Relaxed structures from a DFT study of cyclo[CCCH2CH2CH(O)CH] adsorbed on Ru(0001)

They can include metastable forms and reference structures, such as a clean host or a free molecule. Learned potentials proposed many of the starting structures, and made any amorphous part.

A slab (C6H6ORu64), relaxed in rev-vdW-DF2 with the first 32 atoms held:
77
Lattice="10.8425 0 0 -5.4212 9.3898 0 0 0 25" pbc="T T F"
Ru 0 1.565 6
Ru 2.711 1.565 6
Ru 5.421 1.565 6
Ru 8.132 1.565 6
Ru -1.355 3.912 6
Ru 1.355 3.912 6
Ru 4.066 3.912 6
Ru 6.777 3.912 6
Ru -2.711 6.26 6
Ru 0 6.26 6
Ru 2.711 6.26 6
Ru 5.421 6.26 6
Ru -4.066 8.607 6
Ru -1.355 8.607 6
Ru 1.355 8.607 6
Ru 4.066 8.607 6
Ru 1.355 0.783 8.138
Ru 4.066 0.783 8.138
Ru 6.777 0.783 8.138
Ru 9.487 0.783 8.138
Ru 0 3.13 8.138
Ru 2.711 3.13 8.138
Ru 5.421 3.13 8.138
Ru 8.132 3.13 8.138
Ru -1.355 5.477 8.138
Ru 1.355 5.477 8.138
Ru 4.066 5.477 8.138
Ru 6.777 5.477 8.138
Ru -2.711 7.825 8.138
Ru 0 7.825 8.138
Ru 2.711 7.825 8.138
Ru 5.421 7.825 8.138
Ru 5.415 6.266 10.216
Ru 0.006 1.561 10.277
Ru 2.721 1.557 10.267
Ru 5.43 1.565 10.272
Ru 8.142 1.565 10.251
Ru -1.353 3.904 10.271
Ru 1.36 3.908 10.263
Ru 4.074 3.919 10.277
Ru 6.789 3.913 10.284
Ru -2.703 6.249 10.258
Ru 0.018 6.272 10.272
Ru 2.726 6.251 10.276
Ru -4.051 8.601 10.286
Ru -1.348 8.604 10.261
Ru 1.365 8.615 10.271
Ru 4.069 8.62 10.265
Ru 1.371 0.791 12.337
Ru 4.069 0.785 12.328
Ru 6.805 0.816 12.327
Ru 9.497 0.791 12.326
Ru 0.025 3.115 12.34
Ru 2.71 3.119 12.323
Ru 5.383 3.077 12.335
Ru 1.359 5.477 12.326
Ru 4.07 5.464 12.331
Ru 2.684 7.839 12.318
Ru 5.414 7.846 12.338
Ru 0.047 7.857 12.324
Ru 8.117 3.201 12.42
Ru -1.18 5.427 12.389
Ru 6.683 5.457 12.427
Ru -2.718 7.854 12.409
C -2.483 6.109 13.735
C 7.99 4.71 13.928
O 5.643 6.551 13.97
C -2.948 7.228 14.512
C 6.538 6.838 15.081
H -2.262 7.764 15.176
C 7.608 4.452 15.376
H 7.147 3.46 15.481
H 6.074 7.652 15.663
C 6.648 5.557 15.937
H -2.302 4.439 15.965
H 5.63 5.149 16.037
H 6.98 5.848 16.945

A slab (C6H6ORu64), relaxed in rev-vdW-DF2 with the first 32 atoms held:
77
Lattice="10.8425 0 0 -5.4212 9.3898 0 0 0 25" pbc="T T F"
Ru 0 1.565 6
Ru 2.711 1.565 6
Ru 5.421 1.565 6
Ru 8.132 1.565 6
Ru -1.355 3.912 6
Ru 1.355 3.912 6
Ru 4.066 3.912 6
Ru 6.777 3.912 6
Ru -2.711 6.26 6
Ru 0 6.26 6
Ru 2.711 6.26 6
Ru 5.421 6.26 6
Ru -4.066 8.607 6
Ru -1.355 8.607 6
Ru 1.355 8.607 6
Ru 4.066 8.607 6
Ru 1.355 0.783 8.138
Ru 4.066 0.783 8.138
Ru 6.777 0.783 8.138
Ru 9.487 0.783 8.138
Ru 0 3.13 8.138
Ru 2.711 3.13 8.138
Ru 5.421 3.13 8.138
Ru 8.132 3.13 8.138
Ru -1.355 5.477 8.138
Ru 1.355 5.477 8.138
Ru 4.066 5.477 8.138
Ru 6.777 5.477 8.138
Ru -2.711 7.825 8.138
Ru 0 7.825 8.138
Ru 2.711 7.825 8.138
Ru 5.421 7.825 8.138
Ru -2.674 6.264 10.218
Ru 0.002 1.561 10.27
Ru 2.703 1.566 10.259
Ru 5.434 1.55 10.262
Ru 8.13 1.578 10.284
Ru -1.359 3.906 10.264
Ru 1.353 3.913 10.272
Ru 4.067 3.915 10.255
Ru 6.792 3.906 10.267
Ru 2.719 6.249 10.263
Ru 0.014 6.258 10.276
Ru 5.426 6.25 10.28
Ru -4.059 8.6 10.27
Ru -1.353 8.606 10.281
Ru 1.365 8.59 10.277
Ru 4.065 8.598 10.267
Ru 4.052 0.746 12.321
Ru 6.794 0.705 12.33
Ru 1.324 0.756 12.326
Ru 9.48 0.787 12.338
Ru -0.03 3.116 12.331
Ru 2.714 3.115 12.343
Ru -1.33 5.475 12.327
Ru 1.344 5.463 12.334
Ru 6.787 5.579 12.343
Ru -2.721 7.794 12.321
Ru -0.003 7.804 12.332
Ru 2.724 7.805 12.33
Ru 5.414 7.861 12.332
Ru 5.37 3.024 12.409
Ru 4.086 5.479 12.429
Ru 8.12 3.104 12.451
C 6.063 4.598 13.917
O 3.935 2.661 13.983
C 6.747 3.358 14.024
C 4.75 4.879 14.486
H 6.524 1.457 15.012
C 4.19 3.589 15.078
H 4.62 5.79 15.084
C 6.533 2.531 15.274
H 3.233 3.753 15.598
H 7.397 2.663 15.95
C 5.221 2.931 16.008
H 4.773 2.041 16.476
H 5.44 3.65 16.814

A slab (C6H6ORu64), relaxed in rev-vdW-DF2 with the first 32 atoms held:
77
Lattice="10.8425 0 0 -5.4212 9.3898 0 0 0 25" pbc="T T F"
Ru 0 1.565 6
Ru 2.711 1.565 6
Ru 5.421 1.565 6
Ru 8.132 1.565 6
Ru -1.355 3.912 6
Ru 1.355 3.912 6
Ru 4.066 3.912 6
Ru 6.777 3.912 6
Ru -2.711 6.26 6
Ru 0 6.26 6
Ru 2.711 6.26 6
Ru 5.421 6.26 6
Ru -4.066 8.607 6
Ru -1.355 8.607 6
Ru 1.355 8.607 6
Ru 4.066 8.607 6
Ru 1.355 0.783 8.138
Ru 4.066 0.783 8.138
Ru 6.777 0.783 8.138
Ru 9.487 0.783 8.138
Ru 0 3.13 8.138
Ru 2.711 3.13 8.138
Ru 5.421 3.13 8.138
Ru 8.132 3.13 8.138
Ru -1.355 5.477 8.138
Ru 1.355 5.477 8.138
Ru 4.066 5.477 8.138
Ru 6.777 5.477 8.138
Ru -2.711 7.825 8.138
Ru 0 7.825 8.138
Ru 2.711 7.825 8.138
Ru 5.421 7.825 8.138
Ru 0.029 1.589 10.241
Ru 8.124 1.564 10.229
Ru 2.718 1.561 10.268
Ru 5.421 1.573 10.278
Ru -1.346 3.905 10.28
Ru 1.364 3.919 10.271
Ru 4.07 3.914 10.28
Ru 6.782 3.909 10.262
Ru -2.703 6.255 10.269
Ru 0.01 6.257 10.28
Ru 2.708 6.261 10.26
Ru 5.423 6.259 10.27
Ru -4.054 8.611 10.269
Ru -1.344 8.607 10.27
Ru 1.369 8.6 10.278
Ru 4.07 8.591 10.264
Ru 9.545 0.735 12.284
Ru 1.353 0.761 12.32
Ru 4.066 0.787 12.337
Ru 2.737 3.133 12.325
Ru 5.39 3.161 12.332
Ru -1.373 5.495 12.333
Ru 1.375 5.513 12.333
Ru 4.061 5.504 12.326
Ru 6.769 5.484 12.326
Ru -2.702 7.822 12.33
Ru -0.017 7.81 12.346
Ru 5.458 7.799 12.326
Ru 6.641 0.733 12.403
Ru 0.003 3.118 12.398
Ru 8.146 3.155 12.383
Ru 2.741 7.9 12.452
C 8.02 1.442 13.718
C 8.401 0.069 13.955
O -0.034 2.962 14.356
C 8.362 2.602 14.49
H 0.077 0.67 15.048
H 7.58 3.089 15.082
C -1.108 2.48 15.158
C 3.488 9.331 15.383
C 10.027 0.995 15.61
H 3.89 8.327 15.582
H 8.067 0.107 16.079
H -1.109 3.124 16.058
H -0.54 0.995 16.676
